Relaxed structures: LaScO3/LaIn0.25Y0.75O3 on LaInO3(001)

Each layer is strained to the substrate's lattice, and an alloy is one ordered cell. In a superlattice, the layers' middles were held while the interfaces relaxed.

Bulk LaIn0.25Y0.75O3, strained in its (001) plane, started from a⁻a⁻c⁺ tilts (LaIn0.25Y0.75O3), relaxed in r2SCAN:
{"group": "P-1", "cell": {"a": 5.839, "b": 5.839, "c": 8.648, "alpha": 90.33, "beta": 90.38, "gamma": 90.0}, "sites": [["In", "1a", 0, 0, 0], ["La", "2i", 0.015, 0.4523, 0.242], ["La", "2i", 0.4806, 0.9554, 0.2454], ["O", "2i", 0.1251, 0.9495, 0.7527], ["O", "2i", 0.1925, 0.7019, 0.0608], ["O", "2i", 0.1973, 0.6975, 0.4226], ["O", "2i", 0.2943, 0.1967, 0.0646], ["O", "2i", 0.3026, 0.1964, 0.4243], ["O", "2i", 0.3781, 0.4495, 0.7506], ["Y", "1b", 0, 0, 0.5], ["Y", "1e", 0.5, 0.5, 0], ["Y", "1h", 0.5, 0.5, 0.5]]}

Bulk LaIn0.25Y0.75O3, strained in its (001) plane, started from a⁻a⁻c⁻ tilts (LaIn0.25Y0.75O3), relaxed in r2SCAN:
{"group": "P-1", "cell": {"a": 5.839, "b": 5.839, "c": 8.646, "alpha": 90.33, "beta": 90.38, "gamma": 90.0}, "sites": [["In", "1a", 0, 0, 0], ["La", "2i", 0.015, 0.4523, 0.2421], ["La", "2i", 0.4806, 0.9553, 0.2455], ["O", "2i", 0.1251, 0.9496, 0.7527], ["O", "2i", 0.1925, 0.7019, 0.0609], ["O", "2i", 0.1972, 0.6974, 0.4227], ["O", "2i", 0.2943, 0.1967, 0.0647], ["O", "2i", 0.3027, 0.1963, 0.4244], ["O", "2i", 0.3781, 0.4495, 0.7506], ["Y", "1b", 0, 0, 0.5], ["Y", "1e", 0.5, 0.5, 0], ["Y", "1h", 0.5, 0.5, 0.5]]}

A superlattice of the two layers (3 In, 24 La, 72 O, 13 Sc and 8 Y atoms), relaxed in r2SCAN:
120
Lattice="5.839 0 0 0 5.839 0 0.1588 -0.1385 49.727" pbc="T T T"
In 0.044 0.001 0.083
Sc 2.902 2.922 0.069
O 4.103 1.218 0.503
O 4.63 4.091 0.493
O 0.713 0.261 2.149
La 5.763 2.651 2.052
O 2.253 3.174 2.098
La 3.041 5.565 2.061
O 4.088 1.124 3.632
O 4.703 4.054 3.619
Y 2.947 2.89 4.296
Y 5.846 5.816 4.323
O 1.185 1.731 4.984
O 1.781 4.649 4.967
La 2.836 0.221 6.512
O 3.672 2.583 6.475
La 0.133 3.156 6.548
O 5.142 5.504 6.505
O 1.178 1.693 8.122
O 1.772 4.643 8.089
Y 2.977 2.869 8.648
In 0.058 5.789 8.648
O 4.182 1.095 9.207
O 4.776 4.045 9.174
La 5.823 2.579 10.741
O 0.802 0.232 10.786
O 2.28 3.151 10.805
La 3.105 5.516 10.77
O 4.154 1.075 12.317
O 4.769 4.001 12.302
Y 3.006 2.844 12.971
Y 0.087 5.763 12.971
O 1.243 1.687 13.641
O 1.858 4.613 13.626
O 3.732 2.537 15.138
La 2.908 0.172 15.173
La 0.189 3.109 15.202
O 5.21 5.456 15.156
O 1.828 4.592 16.73
O 1.239 1.644 16.764
Y 3.035 2.823 17.291
In 0.117 5.741 17.29
O 4.832 4.001 17.822
O 4.243 1.05 17.853
O 0.867 0.186 19.417
La 5.882 2.532 19.384
O 2.338 3.11 19.444
La 3.17 5.472 19.416
O 4.837 3.951 20.949
O 4.218 1.031 20.966
Y 3.058 2.804 21.604
Y 0.162 5.715 21.594
O 1.292 1.656 22.259
O 1.936 4.585 22.257
La 2.984 0.126 23.831
O 3.742 2.538 23.78
La 0.238 3.04 23.833
O 5.323 5.455 23.776
O 1.373 1.571 25.38
O 1.854 4.49 25.381
Sc 3.102 2.78 25.781
Sc 0.123 5.696 25.779
O 4.284 1.054 26.226
O 4.785 3.973 26.225
O 0.735 0.057 27.777
La 0.121 2.527 27.791
O 2.495 2.975 27.778
La 3.107 5.449 27.792
O 4.27 1.039 29.371
O 4.801 3.958 29.371
Sc 3.079 2.775 29.774
Sc 0.153 5.694 29.773
O 1.353 1.59 30.181
O 1.879 4.51 30.18
La 3.033 0.107 31.767
O 3.666 2.576 31.769
La 0.202 3.026 31.767
O 5.408 5.495 31.769
O 1.361 1.59 33.344
O 1.876 4.51 33.344
Sc 3.078 2.781 33.76
Sc 0.159 5.7 33.76
O 4.28 1.052 34.176
O 4.796 3.972 34.176
O 0.749 0.064 35.756
La 5.951 2.534 35.756
O 2.488 2.983 35.756
La 3.125 5.454 35.756
O 4.28 1.052 37.336
O 4.796 3.972 37.336
Sc 3.078 2.781 37.752
Sc 0.159 5.7 37.752
O 1.361 1.59 38.168
O 1.876 4.51 38.168
La 3.032 0.108 39.748
O 3.669 2.579 39.748
La 0.205 3.028 39.748
O 5.407 5.498 39.748
O 1.363 1.592 41.331
O 1.878 4.511 41.333
Sc 0.161 5.704 41.749
Sc 3.08 2.783 41.751
O 4.284 1.055 42.167
O 4.798 3.975 42.168
O 0.753 0.07 43.75
La 5.956 2.54 43.752
O 2.496 2.986 43.754
La 3.13 5.456 43.752
O 4.286 1.059 45.337
O 4.804 3.978 45.337
Sc 0.169 5.71 45.749
Sc 3.086 2.789 45.759
O 1.363 1.603 46.169
O 1.891 4.525 46.158
La 3.045 0.121 47.743
O 5.407 5.493 47.742
O 3.675 2.577 47.771
La 0.207 3.042 47.752
O 1.375 1.638 49.334
O 1.936 4.505 49.313
